Relaxed crystal structures

Ag2BaSiTe4 (I-42m), relaxed in PBE:
{"group": "I-42m", "cell": {"a": 7.605, "c": 9.106}, "sites": [["Ag", "4d", 0, 0.5, 0.25], ["Ba", "2a", 0, 0, 0], ["Si", "2b", 0, 0, 0.5], ["Te", "8i", 0.1933, 0.1933, 0.3406]]}

Ag2BaSiTe4 (I222), relaxed in PBE:
{"group": "I222", "cell": {"a": 7.945, "b": 7.493, "c": 8.876}, "sites": [["Ba", "2a", 0, 0, 0], ["Si", "2c", 0, 0, 0.5], ["Ag", "4j", 0, 0.5, 0.3269], ["Te", "8k", 0.1884, 0.1946, 0.336]]}

Rb3AgTe2 (Ibam), relaxed in PBE:
{"group": "Ibam", "cell": {"a": 8.209, "b": 15.048, "c": 9.618}, "sites": [["Ag", "4c", 0, 0, 0], ["Rb", "4b", 0.5, 0, 0.25], ["Rb", "8g", 0, 0.2261, 0.25], ["Te", "8j", 0.2478, 0.1181, 0]]}
